Relaxed point defects in Bi2O2Se (I4/mmm)

Each is one defect in a periodic cell, named by the atoms that it adds and removes. Nearby atoms may have rearranged, and its site needn't be the most stable one. Unless it was free, the lattice is the bulk crystal's, which may come from another functional.

Zr in place of one Bi atom (Bi23O24Se12Zr, charge +1), loosely relaxed in r2SCAN:
60
Lattice="7.7855 -7.7855 0 9.7318 1.9464 -6.1434 9.7318 1.9464 6.1434" pbc="T T T"
Se 13.628 -1.953 -6.074
Bi 15.535 -3.869 -4.346
Bi 11.686 -0.008 -4.338
O 9.729 -3.897 -3.053
O 13.616 -3.906 -3.063
O 21.4 -3.899 -3.059
O 15.557 -1.955 -3.084
O 11.678 -1.936 -3.093
O 5.844 0.004 -3.057
O 13.623 -0.001 -3.057
O 17.515 -0.005 -3.055
O 15.662 -5.833 -3.033
O 17.515 -3.975 -3.015
O 9.731 0.084 -3.016
O 11.582 1.941 -3.031
Zr 9.719 1.941 -2
Bi 9.741 -5.843 -1.824
Bi 13.653 -5.83 -1.771
Bi 13.618 -1.957 -1.808
Bi 17.506 -1.987 -1.774
Bi 21.406 -1.959 -1.816
Bi 5.841 -1.947 -1.815
Bi 9.747 -1.915 -1.773
Bi 13.591 1.93 -1.771
Bi 17.512 1.94 -1.826
Se 15.667 -3.995 -0.166
Se 7.926 0.124 -0.175
Se 11.603 0.106 -0.16
Se 19.37 -3.981 -0.134
Se 11.686 -3.881 -0.01
Se 23.341 -3.894 0.023
Se 3.925 0.001 0.033
Se 15.569 -0.001 -0.008
Se 19.458 -0.005 0.028
Se 7.808 -3.865 0.053
Bi 13.592 -5.859 1.836
Bi 9.717 -5.832 1.812
Bi 17.515 -5.837 1.754
Bi 5.808 -1.966 1.834
Bi 9.698 -1.969 1.84
Bi 17.54 -1.923 1.841
Bi 21.412 -1.93 1.826
Bi 17.505 1.935 1.804
Bi 13.637 1.965 1.843
Bi 13.619 -1.945 1.863
O 17.522 -3.885 3.049
O 9.728 -0.003 3.046
O 15.56 -5.839 3.076
O 9.725 -3.9 3.054
O 13.624 -3.886 3.056
O 21.397 -3.894 3.051
O 11.675 -1.947 3.088
O 15.571 -1.948 3.091
O 5.847 0.001 3.051
O 13.626 -0.008 3.068
O 17.527 0.008 3.059
O 11.688 1.941 3.084
Bi 15.604 -3.934 4.32
Bi 11.639 0.022 4.326
Se 17.513 -5.832 6.131

Zr in place of one Bi atom (Bi23O24Se12Zr, charge -1), loosely relaxed in r2SCAN:
60
Lattice="7.7855 -7.7855 0 9.7318 1.9464 -6.1434 9.7318 1.9464 6.1434" pbc="T T T"
Se 13.628 -1.948 -5.974
Bi 15.497 -3.822 -4.352
Bi 11.753 -0.079 -4.371
O 11.662 1.954 -3.064
O 11.694 -5.829 -3.032
O 15.602 -5.847 -3.048
O 9.74 -3.883 -3.011
O 13.638 -3.907 -3.014
O 17.527 -3.917 -3.045
O 21.423 -3.873 -3.006
O 7.775 -1.953 -3.042
O 15.566 -1.956 -3.039
O 11.682 -1.943 -3.043
O 19.477 -1.93 -3.044
O 5.832 -0.014 -3.012
O 9.727 0.022 -3.037
O 13.618 -0.003 -3.016
O 17.505 -0.019 -3.014
O 15.557 1.933 -3.049
Zr 9.742 1.945 -2.264
Bi 9.654 -5.914 -1.811
Bi 13.613 -5.83 -1.777
Bi 5.817 -1.984 -1.801
Bi 9.759 -1.969 -1.779
Bi 13.623 -1.953 -1.791
Bi 17.507 -1.936 -1.793
Bi 21.446 -1.906 -1.797
Bi 13.658 1.918 -1.779
Bi 17.585 2.018 -1.808
Se 11.67 -3.909 0.012
Se 15.519 -3.847 0.023
Se 7.721 -0.062 0.038
Se 11.724 -0.024 -0.02
Se 15.585 0.016 0.015
Se 7.781 -3.875 0.109
Se 23.346 -3.881 0.106
Se 19.531 -3.827 0.071
Se 3.906 0.005 0.131
Se 19.475 -0.009 0.108
Bi 17.506 -5.835 0.724
Bi 9.808 -5.781 1.806
Bi 21.376 -1.988 1.818
Bi 5.868 -1.917 1.819
Bi 13.628 -1.938 1.837
Bi 17.454 1.877 1.809
Bi 13.654 -5.833 1.89
Bi 17.528 -1.989 1.886
Bi 9.717 -1.903 1.887
Bi 13.59 1.96 1.887
O 13.615 -3.862 3.095
O 11.693 -1.947 3.109
O 15.559 -1.935 3.112
O 13.635 -0.012 3.097
O 15.432 -5.837 3.206
O 17.515 -3.793 3.16
O 9.723 -0.106 3.17
O 11.799 1.948 3.183
Bi 15.651 -3.965 4.321
Bi 11.595 0.078 4.311
Se 17.515 -5.833 6.129

Zr in place of one Bi atom (Bi23O24Se12Zr, charge +1), relaxed in HSE06:
60
Lattice="7.7855 -7.7855 0 9.7318 1.9464 -6.1434 9.7318 1.9464 6.1434" pbc="T T T"
Se 13.631 -1.952 -6.059
Bi 15.528 -3.866 -4.34
Bi 11.686 -0.013 -4.331
O 9.728 -3.895 -3.055
O 13.617 -3.906 -3.059
O 21.399 -3.897 -3.056
O 15.556 -1.956 -3.082
O 11.679 -1.936 -3.092
O 5.844 0.002 -3.055
O 13.621 -0.001 -3.052
O 17.514 -0.006 -3.056
O 15.661 -5.833 -3.035
O 17.516 -3.975 -3.015
O 9.731 0.084 -3.018
O 11.581 1.942 -3.03
Zr 9.717 1.94 -2.028
Bi 9.744 -5.841 -1.832
Bi 13.661 -5.833 -1.773
Bi 13.618 -1.959 -1.808
Bi 17.501 -1.994 -1.775
Bi 21.409 -1.962 -1.82
Bi 5.841 -1.948 -1.822
Bi 9.751 -1.911 -1.775
Bi 13.587 1.926 -1.772
Bi 17.51 1.934 -1.832
Se 15.691 -4.013 -0.181
Se 7.952 0.145 -0.194
Se 11.582 0.129 -0.178
Se 19.35 -3.993 -0.149
Se 11.693 -3.883 -0.016
Se 23.348 -3.89 0.019
Se 3.919 0.002 0.035
Se 15.569 0.003 -0.015
Se 19.467 -0.007 0.031
Se 7.807 -3.868 0.057
Bi 13.584 -5.864 1.847
Bi 9.713 -5.83 1.821
Bi 17.513 -5.835 1.764
Bi 5.799 -1.97 1.841
Bi 21.416 -1.926 1.833
Bi 17.502 1.936 1.811
Bi 9.692 -1.973 1.85
Bi 13.616 -1.943 1.879
Bi 17.54 -1.917 1.852
Bi 13.64 1.971 1.852
O 9.73 -0.003 3.049
O 15.559 -5.839 3.08
O 9.726 -3.899 3.058
O 13.623 -3.886 3.056
O 17.519 -3.883 3.051
O 21.398 -3.892 3.051
O 11.675 -1.948 3.092
O 15.57 -1.95 3.094
O 5.846 0 3.05
O 13.627 -0.008 3.069
O 17.526 0.01 3.06
O 11.689 1.939 3.088
Bi 15.608 -3.94 4.315
Bi 11.637 0.023 4.32
Se 17.517 -5.835 6.123

Zr in place of one Bi atom (Bi23O24Se12Zr, atomic moments summing to 0.7 μB), relaxed in HSE06:
60
Lattice="7.7855 -7.7855 0 9.7318 1.9464 -6.1434 9.7318 1.9464 6.1434" pbc="T T T"
Se 13.633 -1.949 -6.04
Bi 15.53 -3.857 -4.334
Bi 11.694 -0.016 -4.322
O 13.614 -3.898 -3.052
O 15.562 -1.952 -3.073
O 19.458 -1.956 -3.068
O 7.8 -1.935 -3.063
O 11.68 -1.937 -3.077
O 15.655 -5.837 -3.031
O 17.52 -3.976 -3.015
O 9.725 -3.889 -3.038
O 21.4 -3.899 -3.043
O 5.846 0.008 -3.037
O 13.626 0.003 -3.047
O 17.524 -0.004 -3.046
O 9.725 0.085 -3.018
O 11.59 1.946 -3.025
Zr 9.716 1.94 -2.031
Bi 9.745 -5.837 -1.809
Bi 13.663 -5.827 -1.752
Bi 13.618 -1.959 -1.789
Bi 21.405 -1.969 -1.796
Bi 5.848 -1.944 -1.796
Bi 17.515 1.935 -1.817
Bi 17.503 -1.99 -1.748
Bi 9.749 -1.907 -1.744
Bi 13.592 1.918 -1.745
Se 15.702 -4.013 -0.17
Se 11.591 0.126 -0.165
Se 7.973 0.167 -0.176
Se 19.34 -4.013 -0.123
Se 11.71 -3.871 -0.006
Se 23.339 -3.903 0.037
Se 15.564 0.001 0.002
Se 19.449 -0.03 0.039
Se 7.814 -3.862 0.057
Se 3.919 0.019 0.055
Bi 9.717 -5.841 1.833
Bi 17.515 -5.831 1.792
Bi 5.805 -1.97 1.85
Bi 21.414 -1.926 1.847
Bi 17.5 1.94 1.823
Bi 13.582 -5.867 1.872
Bi 9.695 -1.983 1.873
Bi 13.617 -1.945 1.908
Bi 17.548 -1.911 1.876
Bi 13.647 1.975 1.875
O 15.568 -5.839 3.103
O 13.625 -3.884 3.089
O 17.524 -3.884 3.083
O 21.4 -3.895 3.072
O 11.677 -1.954 3.123
O 15.573 -1.943 3.124
O 5.854 0.005 3.069
O 9.733 -0.003 3.072
O 13.627 -0.009 3.101
O 11.689 1.945 3.114
Bi 15.618 -3.94 4.345
Bi 11.638 0.031 4.349
Se 17.52 -5.837 6.13

Zr in place of one Bi atom (Bi23O24Se12Zr, charge -1), relaxed in HSE06:
60
Lattice="7.7855 -7.7855 0 9.7318 1.9464 -6.1434 9.7318 1.9464 6.1434" pbc="T T T"
Se 13.626 -1.944 -5.95
Bi 15.474 -3.8 -4.362
Bi 11.767 -0.098 -4.372
O 15.598 -5.847 -3.067
O 17.53 -3.911 -3.059
O 11.661 1.959 -3.082
O 11.698 -5.832 -3.031
O 9.737 -3.878 -3.002
O 13.639 -3.904 -3.006
O 21.424 -3.87 -3.01
O 7.772 -1.954 -3.047
O 15.564 -1.953 -3.036
O 11.681 -1.942 -3.039
O 19.481 -1.929 -3.047
O 5.832 -0.018 -3.015
O 9.722 0.02 -3.05
O 13.616 -0.002 -3.01
O 17.507 -0.024 -3.011
O 15.553 1.934 -3.044
Zr 9.741 1.946 -2.325
Bi 9.657 -5.918 -1.807
Bi 13.616 -5.825 -1.792
Bi 5.82 -1.985 -1.814
Bi 9.762 -1.963 -1.791
Bi 13.624 -1.954 -1.796
Bi 17.503 -1.938 -1.808
Bi 21.448 -1.907 -1.811
Bi 13.653 1.913 -1.794
Bi 17.588 2.016 -1.801
Se 11.674 -3.895 0.009
Se 15.487 -3.809 0.035
Se 11.758 -0.059 0.003
Se 15.573 0.014 0.013
Se 7.779 -3.867 0.12
Se 23.335 -3.877 0.119
Se 19.555 -3.803 0.092
Se 7.699 -0.087 0.056
Se 3.916 -0.004 0.141
Se 19.491 -0.016 0.116
Bi 17.504 -5.836 0.646
Bi 9.819 -5.764 1.799
Bi 21.362 -1.995 1.823
Bi 5.87 -1.905 1.823
Bi 17.432 1.867 1.803
Bi 13.654 -5.835 1.9
Bi 17.531 -1.995 1.894
Bi 9.716 -1.897 1.897
Bi 13.629 -1.939 1.857
Bi 13.581 1.958 1.897
O 13.615 -3.863 3.095
O 11.696 -1.95 3.114
O 15.563 -1.936 3.117
O 13.639 -0.016 3.099
O 15.418 -5.841 3.226
O 17.519 -3.782 3.179
O 9.725 -0.12 3.193
O 11.812 1.944 3.208
Bi 15.661 -3.975 4.322
Bi 11.596 0.074 4.314
Se 17.518 -5.834 6.103

Cl in place of one Se atom (Bi48ClO48Se23, charge +1), relaxed in r2SCAN:
120
Lattice="11.6782 7.7855 0 11.6782 -7.7855 0 0 7.7855 -12.2868" pbc="T T T"
Se 11.677 3.883 -12.284
Se 15.559 3.882 -12.286
Se 7.799 11.689 -12.286
Bi 9.692 1.987 -10.452
Bi 13.663 1.99 -10.453
Bi 1.983 5.799 -10.452
Bi 5.844 5.844 -10.469
Bi 9.737 5.848 -10.471
Bi 13.617 5.849 -10.471
Bi 17.51 5.844 -10.469
Bi 21.369 5.797 -10.454
Bi 5.844 9.728 -10.469
Bi 9.736 9.722 -10.471
Bi 13.616 9.724 -10.47
Bi 17.51 9.728 -10.468
O 9.734 0 -9.233
O 13.621 0.001 -9.233
O 11.677 1.946 -9.227
O 7.791 1.955 -9.207
O 15.563 1.955 -9.208
O 5.838 3.894 -9.215
O 9.722 3.891 -9.213
O 13.633 3.892 -9.214
O 17.517 3.894 -9.215
O 3.885 5.83 -9.208
O 7.787 5.842 -9.212
O 11.677 5.833 -9.206
O 15.568 5.842 -9.212
O 19.47 5.83 -9.208
O 5.83 7.786 -9.21
O 9.734 7.785 -9.214
O 13.621 7.786 -9.214
O 17.525 7.786 -9.21
O 7.786 9.727 -9.212
O 11.677 9.736 -9.206
O 15.568 9.727 -9.212
O 9.722 11.68 -9.214
O 13.633 11.681 -9.214
O 11.677 13.624 -9.228
Bi 7.798 -0.001 -7.951
Bi 11.678 -0.001 -7.983
Bi 15.558 0 -7.951
Bi 7.786 7.784 -7.954
Bi 15.57 7.784 -7.954
Bi 3.903 3.875 -7.942
Bi 7.774 3.91 -7.941
Bi 11.678 3.887 -7.949
Bi 15.582 3.91 -7.942
Bi 19.453 3.874 -7.942
Bi 11.678 7.784 -7.941
Bi 11.678 11.683 -7.949
Se 9.727 9.737 -6.15
Se 9.727 -1.951 -6.138
Se 13.626 -1.951 -6.138
Se 5.837 1.948 -6.14
Se 17.515 1.947 -6.141
Se 9.726 1.955 -6.139
Se 13.627 1.953 -6.139
Se 5.837 5.839 -6.146
Se 9.726 5.833 -6.148
Se 13.627 5.832 -6.148
Se 17.515 5.839 -6.146
Se 13.627 9.738 -6.148
Bi 11.677 -3.898 -4.336
Bi 7.784 0.002 -4.332
Bi 11.676 0.002 -4.345
Bi 15.568 0.001 -4.332
Bi 3.901 3.912 -4.344
Bi 7.772 3.876 -4.345
Bi 11.676 3.899 -4.337
Bi 15.58 3.876 -4.345
Bi 19.451 3.912 -4.345
Bi 7.795 7.786 -4.335
Bi 11.676 7.786 -4.303
Bi 15.556 7.786 -4.335
O 11.677 -5.839 -3.058
O 9.721 -3.895 -3.073
O 13.632 -3.895 -3.072
O 11.677 -1.95 -3.08
O 7.786 -1.941 -3.074
O 15.568 -1.942 -3.074
O 5.829 0 -3.076
O 9.734 0 -3.072
O 13.62 0 -3.072
O 17.524 -0.001 -3.076
O 7.786 1.944 -3.075
O 15.568 1.943 -3.074
O 3.885 1.956 -3.078
O 11.677 1.953 -3.08
O 19.469 1.956 -3.079
O 5.838 3.892 -3.071
O 9.721 3.894 -3.073
O 13.632 3.894 -3.073
O 17.516 3.892 -3.071
O 7.791 5.831 -3.078
O 11.677 5.84 -3.059
O 15.563 5.83 -3.08
O 9.733 7.785 -3.053
O 13.62 7.785 -3.053
Bi 5.843 -1.942 -1.817
Bi 9.737 -1.938 -1.816
Bi 13.617 -1.938 -1.816
Bi 17.51 -1.943 -1.817
Bi 5.844 1.941 -1.817
Bi 9.737 1.938 -1.816
Bi 13.618 1.937 -1.815
Bi 17.51 1.942 -1.817
Bi 1.984 1.986 -1.833
Bi 21.369 1.988 -1.833
Bi 9.691 5.797 -1.834
Bi 13.662 5.797 -1.834
Se 7.795 -3.904 -0.001
Cl -0.001 0 0
Se 3.875 0.002 0
Se 7.78 0 0
Se 11.678 0 0
Se 15.575 0 0
Se 19.48 -0.001 0
Se 11.675 3.903 0
Se 15.56 3.904 -0.001

Cl in place of one Se atom (Bi24ClO24Se11, charge +1), relaxed in HSE06:
60
Lattice="7.7855 -7.7855 0 9.7318 1.9464 -6.1434 9.7318 1.9464 6.1434" pbc="T T T"
Bi 15.529 -3.85 -4.302
Bi 11.711 -0.034 -4.293
O 15.577 -5.84 -3.111
O 9.744 -3.887 -3.067
O 13.633 -3.889 -3.056
O 17.518 -3.895 -3.074
O 21.407 -3.889 -3.06
O 11.693 -1.94 -3.089
O 15.563 -1.945 -3.09
O 5.841 -0.009 -3.061
O 9.73 -0.004 -3.076
O 13.621 -0.006 -3.054
O 17.507 -0.002 -3.064
O 11.677 1.949 -3.108
Bi 9.736 1.941 -1.85
Bi 17.479 1.898 -1.851
Bi 9.784 -5.798 -1.849
Bi 13.647 -5.849 -1.823
Bi 5.837 -1.955 -1.807
Bi 13.635 -1.951 -1.802
Bi 17.525 -1.965 -1.818
Bi 21.418 -1.952 -1.801
Bi 9.733 -1.938 -1.82
Bi 13.616 1.948 -1.82
Se 7.782 -3.885 -0.011
Se 11.678 -3.892 0.005
Se 15.573 -3.893 -0.01
Se 19.482 -3.87 -0.008
Se 23.358 -3.887 -0.011
Se 3.891 -0.004 -0.01
Se 7.771 -0.018 -0.005
Se 11.688 -0.002 0
Se 15.572 0.004 -0.002
Se 19.474 0 -0.004
Bi 9.773 -5.783 1.838
Bi 13.631 -5.832 1.805
Bi 17.514 -5.832 1.837
Bi 17.509 -1.959 1.807
Bi 5.835 -1.942 1.797
Bi 9.732 -1.925 1.807
Bi 13.612 -1.937 1.784
Bi 21.408 -1.937 1.796
Bi 13.601 1.948 1.81
Bi 17.469 1.901 1.834
O 13.629 -3.886 3.044
O 21.408 -3.88 3.047
O 5.843 -0.001 3.048
O 13.618 -0.002 3.044
O 15.575 -5.841 3.091
O 9.741 -3.886 3.051
O 17.523 -3.887 3.062
O 15.559 -1.952 3.077
O 11.687 -1.947 3.08
O 9.731 0.006 3.062
O 17.508 -0.003 3.055
O 11.673 1.951 3.102
Bi 15.535 -3.854 4.287
Bi 11.719 -0.044 4.29
Se 13.625 -1.945 6.127
Cl 9.736 1.947 6.137

Cl in place of one Se atom (Bi24ClO24Se11, atomic moments summing to 0.7 μB), relaxed in HSE06:
60
Lattice="7.7855 -7.7855 0 9.7318 1.9464 -6.1434 9.7318 1.9464 6.1434" pbc="T T T"
Bi 15.53 -3.853 -4.297
Bi 11.71 -0.036 -4.294
O 15.582 -5.839 -3.107
O 9.743 -3.887 -3.07
O 13.633 -3.886 -3.06
O 17.516 -3.896 -3.072
O 21.408 -3.886 -3.065
O 11.692 -1.94 -3.087
O 15.565 -1.947 -3.087
O 5.842 -0.005 -3.067
O 9.732 0.002 -3.077
O 13.62 -0.005 -3.056
O 17.51 0 -3.068
O 11.674 1.945 -3.098
Bi 17.481 1.901 -1.856
Bi 9.783 -5.795 -1.847
Bi 13.646 -5.847 -1.817
Bi 5.845 -1.952 -1.801
Bi 13.633 -1.951 -1.8
Bi 17.526 -1.964 -1.813
Bi 9.73 -1.936 -1.812
Bi 21.417 -1.948 -1.798
Bi 9.735 1.941 -1.845
Bi 13.62 1.949 -1.813
Se 7.786 -3.891 -0.011
Se 11.664 -3.905 0.002
Se 15.568 -3.881 -0.005
Se 19.482 -3.87 -0.006
Se 23.363 -3.892 0
Se 3.889 0.003 -0.009
Se 7.767 -0.021 -0.004
Se 11.685 -0.007 0
Se 15.587 0.016 -0.002
Se 19.466 0 0.003
Bi 9.772 -5.79 1.843
Bi 13.632 -5.836 1.799
Bi 17.514 -5.831 1.831
Bi 17.516 -1.958 1.8
Bi 5.836 -1.944 1.79
Bi 9.727 -1.928 1.799
Bi 13.617 -1.939 1.785
Bi 21.404 -1.94 1.79
Bi 17.468 1.901 1.832
Bi 13.604 1.952 1.804
O 13.629 -3.886 3.044
O 13.618 -0.004 3.045
O 15.578 -5.837 3.084
O 9.74 -3.891 3.054
O 17.521 -3.892 3.063
O 21.409 -3.884 3.053
O 15.56 -1.95 3.073
O 11.684 -1.944 3.073
O 5.844 -0.004 3.051
O 9.734 0.006 3.057
O 17.509 -0.003 3.056
O 11.669 1.949 3.093
Bi 15.538 -3.854 4.281
Bi 11.72 -0.04 4.286
Cl 17.519 -5.837 6.137
Se 13.627 -1.946 6.132

Ge in place of one Bi atom (Bi23GeO24Se12, charge +1), loosely relaxed in r2SCAN:
60
Lattice="7.7855 -7.7855 0 9.7318 1.9464 -6.1434 9.7318 1.9464 6.1434" pbc="T T T"
Se 13.622 -1.937 -6.1
Se 9.729 1.939 -5.856
Bi 15.408 -3.745 -4.403
Bi 11.824 -0.15 -4.4
Ge 17.519 -5.838 -3.357
O 15.665 -5.823 -3.201
O 17.533 -3.989 -3.165
O 11.596 1.948 -3.213
O 19.465 -1.962 -3.055
O 7.786 -1.928 -3.059
O 11.664 -1.936 -3.054
O 9.736 0.105 -3.149
O 11.673 -5.842 -3.003
O 9.722 -3.879 -2.971
O 13.62 -3.909 -3.03
O 21.399 -3.907 -3.03
O 15.576 -1.965 -3.049
O 5.845 0.014 -3.035
O 13.621 -0.002 -3.031
O 17.52 -0.023 -2.976
O 15.57 1.951 -3.016
Bi 13.674 -5.853 -1.805
Bi 9.738 -5.83 -1.807
Bi 5.828 -1.954 -1.775
Bi 13.62 -1.956 -1.793
Bi 17.53 -2.035 -1.813
Bi 9.707 -1.861 -1.811
Bi 21.419 -1.947 -1.772
Bi 13.578 1.936 -1.811
Bi 17.51 1.926 -1.815
Se 11.689 -3.891 0.024
Se 23.303 -3.925 0.016
Se 7.803 -3.812 0.033
Se 3.97 0.022 0.009
Se 15.575 0.015 0.021
Se 19.452 -0.05 0.034
Se 15.566 -3.864 0.145
Se 19.491 -3.874 0.18
Se 7.774 -0.02 0.175
Se 11.704 -0.031 0.151
Bi 17.502 -5.834 1.689
Bi 9.888 -5.692 1.739
Bi 17.335 1.804 1.72
Bi 13.68 -5.83 1.832
Bi 17.497 -2.002 1.833
Bi 21.302 -2.015 1.829
Bi 5.934 -1.874 1.811
Bi 9.735 -1.886 1.828
Bi 13.613 -1.943 1.796
Bi 13.54 1.943 1.832
O 15.594 -5.842 3.119
O 13.625 -3.9 3.108
O 17.515 -3.906 3.094
O 11.679 -1.957 3.145
O 15.566 -1.944 3.142
O 9.733 0.017 3.086
O 13.615 0.005 3.107
O 11.649 1.95 3.132
Bi 15.559 -3.89 4.302
Bi 11.686 -0.012 4.302

Ge in place of one Bi atom (Bi23GeO24Se12, atomic moments summing to 0.7 μB), loosely relaxed in r2SCAN:
60
Lattice="7.7855 -7.7855 0 9.7318 1.9464 -6.1434 9.7318 1.9464 6.1434" pbc="T T T"
Se 13.631 -1.94 -6.075
Bi 15.514 -3.84 -4.374
Bi 11.707 -0.042 -4.368
O 15.707 -5.829 -3.089
O 17.523 -4.014 -3.063
O 15.586 -1.968 -3.077
O 19.443 -1.98 -3.071
O 7.805 -1.911 -3.075
O 11.653 -1.925 -3.076
O 13.604 0.015 -3.052
O 9.725 0.125 -3.054
O 11.537 1.944 -3.092
O 11.684 -5.84 -3.037
O 9.715 -3.881 -3.009
O 13.637 -3.916 -3.05
O 21.38 -3.924 -3.042
O 5.868 0.028 -3.045
O 17.527 -0.017 -3.015
O 15.561 1.951 -3.042
Ge 17.513 -5.837 -2.379
Bi 9.699 -5.878 -1.83
Bi 13.664 -5.829 -1.788
Bi 5.829 -1.958 -1.816
Bi 13.625 -1.956 -1.822
Bi 17.509 -2.006 -1.794
Bi 21.423 -1.956 -1.814
Bi 9.738 -1.903 -1.794
Bi 13.589 1.912 -1.787
Bi 17.552 1.966 -1.829
Se 7.792 -3.884 0.024
Se 11.699 -3.898 -0.023
Se 23.367 -3.894 0.011
Se 3.894 0.007 0.021
Se 15.566 0.02 -0.024
Se 19.472 0.007 0.025
Se 15.551 -3.852 0.068
Se 19.507 -3.841 0.117
Se 7.764 -0.043 0.121
Se 11.726 -0.027 0.082
Bi 17.504 -5.84 1.614
Bi 13.618 -5.851 1.829
Bi 9.746 -5.814 1.798
Bi 17.516 -1.951 1.832
Bi 21.342 -1.987 1.822
Bi 5.886 -1.895 1.811
Bi 9.71 -1.942 1.83
Bi 13.605 -1.945 1.791
Bi 17.481 1.93 1.793
Bi 13.606 1.965 1.83
O 15.575 -5.844 3.05
O 17.516 -3.901 3.023
O 9.733 0.01 3.021
O 13.608 -3.904 3.069
O 11.668 -1.96 3.103
O 15.58 -1.939 3.102
O 13.637 0.009 3.069
O 11.672 1.945 3.057
Bi 15.603 -3.938 4.284
Bi 11.646 0.025 4.291
Se 17.52 -5.834 6.082

Ge in place of one Bi atom (Bi47GeO48Se24, charge -1), relaxed in r2SCAN:
120
Lattice="11.6782 7.7855 0 11.6782 -7.7855 0 0 7.7855 -12.2868" pbc="T T T"
Se 7.782 3.896 -12.281
Se 15.579 3.895 -12.284
Se 3.89 7.785 -12.259
Se 7.787 7.784 -12.268
Se 15.569 7.782 -12.269
Se 19.468 7.784 -12.258
Se 7.78 11.671 -12.284
Se 15.579 11.672 -12.285
Bi 9.743 1.928 -10.487
Bi 13.613 1.928 -10.487
Bi 5.834 5.846 -10.48
Bi 9.734 5.833 -10.477
Bi 13.623 5.832 -10.476
Bi 17.523 5.847 -10.48
Bi 1.935 5.855 -10.487
Bi 21.421 5.855 -10.487
Bi 5.834 9.724 -10.479
Bi 9.735 9.736 -10.476
Bi 13.621 9.735 -10.476
Bi 17.522 9.723 -10.48
O 11.679 -1.886 -9.222
O 9.795 -0.001 -9.225
O 13.563 -0.001 -9.226
O 7.802 1.935 -9.218
O 11.679 1.883 -9.222
O 15.555 1.936 -9.218
O 5.839 3.892 -9.22
O 9.744 3.876 -9.222
O 13.613 3.876 -9.221
O 17.518 3.892 -9.219
O 3.877 5.849 -9.218
O 7.79 5.836 -9.22
O 11.679 5.822 -9.206
O 15.567 5.836 -9.219
O 19.481 5.849 -9.217
O 5.827 7.785 -9.207
O 9.739 7.784 -9.224
O 13.618 7.784 -9.224
O 17.529 7.785 -9.206
O 7.791 9.733 -9.219
O 11.679 9.745 -9.206
O 15.566 9.733 -9.219
O 9.744 11.693 -9.221
O 13.612 11.693 -9.222
Ge 11.677 0 -8.232
Bi 7.833 0.001 -7.97
Bi 15.524 -0.001 -7.97
Bi 11.677 3.841 -7.976
Bi 3.897 3.89 -7.963
Bi 7.781 3.895 -7.962
Bi 15.575 3.895 -7.962
Bi 19.46 3.891 -7.963
Bi 7.779 7.784 -7.954
Bi 11.678 7.784 -7.961
Bi 15.577 7.785 -7.954
Bi 11.679 11.728 -7.976
Se 5.841 1.952 -6.178
Se 17.515 1.952 -6.175
Se 5.835 5.832 -6.18
Se 9.725 5.835 -6.155
Se 13.632 5.836 -6.151
Se 17.521 5.833 -6.177
Se 9.726 9.732 -6.154
Se 13.631 9.733 -6.154
Se 9.687 -1.993 -6.047
Se 13.671 -1.993 -6.045
Se 9.685 1.991 -6.046
Se 13.671 1.991 -6.046
Bi 11.677 0 -4.534
Bi 11.678 -3.884 -4.356
Bi 11.679 3.884 -4.356
Bi 7.793 0 -4.347
Bi 15.563 0.001 -4.347
Bi 3.87 3.915 -4.349
Bi 7.807 3.87 -4.349
Bi 15.55 3.87 -4.349
Bi 19.485 3.916 -4.349
Bi 7.786 7.786 -4.315
Bi 11.679 7.786 -4.323
Bi 15.57 7.786 -4.315
O 9.734 -3.895 -3.07
O 13.623 -3.894 -3.071
O 7.783 -1.943 -3.075
O 11.678 -1.939 -3.12
O 15.574 -1.944 -3.075
O 5.837 0.001 -3.071
O 9.738 0 -3.115
O 13.619 0 -3.115
O 17.52 0.001 -3.071
O 3.885 1.936 -3.067
O 7.783 1.944 -3.075
O 11.678 1.938 -3.119
O 15.574 1.944 -3.074
O 19.472 1.936 -3.067
O 5.84 3.893 -3.062
O 9.734 3.894 -3.07
O 13.623 3.894 -3.07
O 17.518 3.893 -3.06
O 7.793 5.849 -3.068
O 11.678 5.841 -3.072
O 15.564 5.849 -3.067
O 9.736 7.785 -3.069
O 13.621 7.786 -3.069
O 11.679 9.729 -3.072
Bi 9.756 -1.922 -1.854
Bi 13.601 -1.922 -1.855
Bi 9.755 1.922 -1.854
Bi 13.6 1.922 -1.854
Bi 5.839 -1.958 -1.823
Bi 17.517 -1.959 -1.823
Bi 1.948 1.958 -1.818
Bi 5.839 1.96 -1.822
Bi 17.517 1.96 -1.822
Bi 21.41 1.957 -1.819
Bi 9.731 5.828 -1.819
Bi 13.626 5.829 -1.819
Se 11.68 -3.887 -0.006
Se 11.679 -0.001 -0.007
Se 11.679 3.886 -0.007
Se 11.679 7.785 -0.007
